Relaxed structures: P4mm BaTiO3(110) on Fd-3m ZnAl2O4(110)

2 cells of BaTiO3(110) on 1 of ZnAl2O4(110), with [1-10] along [1-10]; the film is strained by +1.4% and −0.2% in the plane and +0.7% along its normal. The learned potential PET-MAD placed the film on the substrate, for up to three pairs of terminations. DFT then relaxed up to 6 Å on each side of the interface, with the rest of the substrate held and the rest of the film rigid, and the same atoms of each slab alone.

The interface (28 Al, 14 Ba, 98 O, 14 Ti and 14 Zn atoms), relaxed in r2SCAN+rVV10:
168
Lattice="5.7 0 0 0 8.0611 0 0 0 53.76" pbc="T T F"
O 2.866 4.608 6.948
O 2.851 1.198 7.431
Al 2.853 3.015 7.479
Zn 2.852 5.989 8.256
O 1.526 2.832 8.705
O 4.173 2.827 8.712
O 1.37 7.19 8.702
O 4.332 7.191 8.705
Al 1.566 0.882 8.773
Al 4.135 0.881 8.777
Zn 5.697 3.913 8.837
O 0.002 0.923 9.763
Al 0.001 7.003 9.905
O 2.848 1.16 10.054
Al 2.848 3.041 10.172
O 2.85 4.896 10.21
O 0 5.151 10.211
Zn 0 1.968 11.476
O 1.558 3.135 11.517
O 4.139 3.135 11.518
Al 1.438 5.068 11.485
Al 4.261 5.068 11.484
O 1.243 6.94 11.489
O 4.456 6.94 11.49
Zn 2.85 7.971 11.556
O 2.85 4.924 12.754
O 0 5.153 12.754
Al 2.85 3.023 12.916
Al 0 7.053 12.916
O 0 0.893 13.078
O 2.85 1.122 13.078
Al 1.425 1.008 14.341
Al 4.275 1.008 14.341
O 1.587 2.908 14.341
O 4.113 2.908 14.341
Zn 0 4.03 14.341
Zn 2.85 6.046 14.341
O 1.263 7.168 14.341
O 4.437 7.168 14.341
O 0 0.893 15.604
O 2.85 1.122 15.604
Al 2.85 3.023 15.766
Al 0 7.053 15.766
O 2.85 4.924 15.928
O 0 5.153 15.928
Zn 2.85 0 17.191
Zn 0 2.015 17.191
O 1.587 3.137 17.191
O 4.113 3.137 17.191
Al 1.425 5.038 17.191
Al 4.275 5.038 17.191
O 1.263 6.939 17.191
O 4.437 6.939 17.191
O 2.85 4.924 18.454
O 0 5.153 18.454
Al 2.85 3.023 18.616
Al 0 7.053 18.616
O 0 0.893 18.778
O 2.85 1.122 18.778
Al 1.425 1.008 20.041
Al 4.275 1.008 20.041
O 1.587 2.908 20.041
O 4.113 2.908 20.041
Zn 0 4.03 20.041
Zn 2.85 6.046 20.041
O 1.263 7.168 20.041
O 4.437 7.168 20.041
O 0 0.893 21.304
O 2.85 1.122 21.304
Al 2.85 3.023 21.466
Al 0 7.053 21.466
O 2.85 4.924 21.628
O 0 5.153 21.628
Zn 0.007 1.998 22.9
O 1.577 3.137 22.866
O 4.127 3.132 22.88
Al 1.425 5.051 22.885
Al 4.278 5.051 22.889
O 1.256 6.937 22.874
O 4.446 6.943 22.905
Zn 2.845 8.03 22.884
Al 2.846 3.017 24.246
O 2.856 4.899 24.153
O 5.697 5.145 24.168
O 2.849 1.156 24.447
Al 0.021 7.035 24.407
O 0 0.934 24.547
Al 4.234 0.974 25.645
O 1.555 2.892 25.649
O 1.38 7.197 25.601
Al 1.44 0.92 25.745
Zn 2.861 6.055 25.729
O 4.404 7.23 25.72
O 4.158 2.897 25.763
Zn 0.001 4.123 25.775
Al 2.723 3.098 26.945
O 3.02 1.154 27.067
O 0.45 1.028 27.346
O 3.144 4.825 27.293
O 0.451 4.892 27.501
Ba 4.732 6.965 28.383
O 2.065 2.949 28.639
Ti 1.792 0.875 28.712
Ti 1.794 5.115 28.702
O 1.931 7.022 28.731
Ba 4.925 2.972 28.855
O 3.438 0.931 30.059
O 0.578 0.989 30.089
O 3.449 5.025 30.124
O 0.591 4.971 30.174
Ti 4.672 0.843 31.5
Ba 1.939 2.962 31.528
O 4.812 3.022 31.517
Ti 4.69 4.932 31.503
Ba 1.91 6.97 31.546
O 4.835 7.056 31.513
O 0.577 0.972 32.947
O 3.422 0.966 32.879
O 3.423 5.017 32.907
O 0.571 5.008 32.974
Ti 1.825 0.87 34.342
Ba 4.758 2.94 34.341
O 1.997 3.034 34.343
Ti 1.825 4.9 34.342
Ba 4.758 6.97 34.341
O 1.997 7.064 34.343
O 0.584 0.978 35.732
O 0.584 5.009 35.732
O 3.434 0.978 35.787
O 3.434 5.009 35.787
Ti 4.676 0.87 37.174
Ba 1.909 2.94 37.173
O 4.847 3.034 37.175
Ti 4.676 4.9 37.174
Ba 1.909 6.97 37.173
O 4.847 7.064 37.175
O 0.584 0.978 38.619
O 3.434 0.978 38.564
O 0.584 5.009 38.619
O 3.434 5.009 38.564
Ti 1.825 0.87 40.006
Ba 4.758 2.94 40.005
O 1.997 3.034 40.007
Ti 1.825 4.9 40.006
Ba 4.758 6.97 40.005
O 1.997 7.064 40.007
O 0.584 0.978 41.396
O 0.584 5.009 41.396
O 3.434 0.978 41.451
O 3.434 5.009 41.451
Ba 1.932 2.943 42.796
Ba 1.932 6.973 42.796
Ti 4.682 0.864 42.863
O 4.823 3.032 42.855
Ti 4.682 4.895 42.863
O 4.823 7.063 42.855
O 0.594 0.972 44.148
O 0.594 5.002 44.148
O 3.528 0.984 44.324
O 3.528 5.015 44.324
Ti 1.715 0.908 45.563
O 2.081 3.013 45.639
Ti 1.715 4.938 45.563
O 2.081 7.044 45.639
Ba 4.792 2.954 45.79
Ba 4.792 6.985 45.79
O 0.513 0.972 46.815
O 0.513 5.003 46.815

The strained slab of P4mm BaTiO3(110) alone (14 Ba, 42 O and 14 Ti atoms), relaxed in r2SCAN+rVV10:
70
Lattice="5.7 0 0 0 8.0611 0 0 0 33.6" pbc="T T F"
O 0.489 0.964 7.172
O 0.489 4.995 7.172
Ba 4.79 2.962 8.209
Ba 4.79 6.992 8.209
O 2.068 2.995 8.342
O 2.069 7.026 8.342
Ti 1.708 0.937 8.406
Ti 1.707 4.968 8.406
O 3.527 0.975 9.646
O 3.527 5.006 9.647
O 0.597 0.971 9.831
O 0.597 5.002 9.831
Ti 4.677 0.866 11.116
O 4.821 3.028 11.115
Ti 4.677 4.897 11.116
O 4.821 7.058 11.115
Ba 1.93 2.948 11.168
Ba 1.93 6.978 11.168
O 3.408 0.977 12.496
O 3.408 5.007 12.496
O 0.564 0.975 12.598
O 0.564 5.005 12.598
Ti 1.82 0.87 13.967
Ba 4.753 2.939 13.966
O 1.991 3.034 13.969
Ti 1.82 4.9 13.967
Ba 4.753 6.97 13.966
O 1.991 7.064 13.969
O 0.579 0.978 15.358
O 3.428 0.978 15.413
O 0.579 5.008 15.358
O 3.428 5.008 15.413
Ti 4.67 0.87 16.799
Ba 1.903 2.939 16.798
O 4.841 3.034 16.801
Ti 4.67 4.9 16.799
Ba 1.903 6.97 16.798
O 4.841 7.064 16.801
O 0.578 0.978 18.245
O 3.429 0.978 18.19
O 0.578 5.008 18.245
O 3.429 5.008 18.19
Ti 1.82 0.87 19.631
Ba 4.753 2.939 19.63
O 1.991 3.034 19.633
Ti 1.82 4.9 19.631
Ba 4.753 6.97 19.63
O 1.991 7.064 19.633
O 0.579 0.978 21.022
O 0.579 5.008 21.022
O 3.428 0.978 21.077
O 3.428 5.008 21.077
Ba 1.926 2.942 22.421
Ba 1.926 6.973 22.421
Ti 4.676 0.864 22.488
O 4.817 3.032 22.481
Ti 4.676 4.895 22.488
O 4.817 7.062 22.481
O 0.589 0.971 23.774
O 0.589 5.002 23.774
O 3.522 0.984 23.949
O 3.522 5.014 23.949
Ti 1.709 0.907 25.189
Ti 1.709 4.938 25.189
O 2.075 3.013 25.264
O 2.075 7.043 25.264
Ba 4.786 2.954 25.415
Ba 4.786 6.984 25.415
O 0.508 0.972 26.441
O 0.508 5.002 26.441
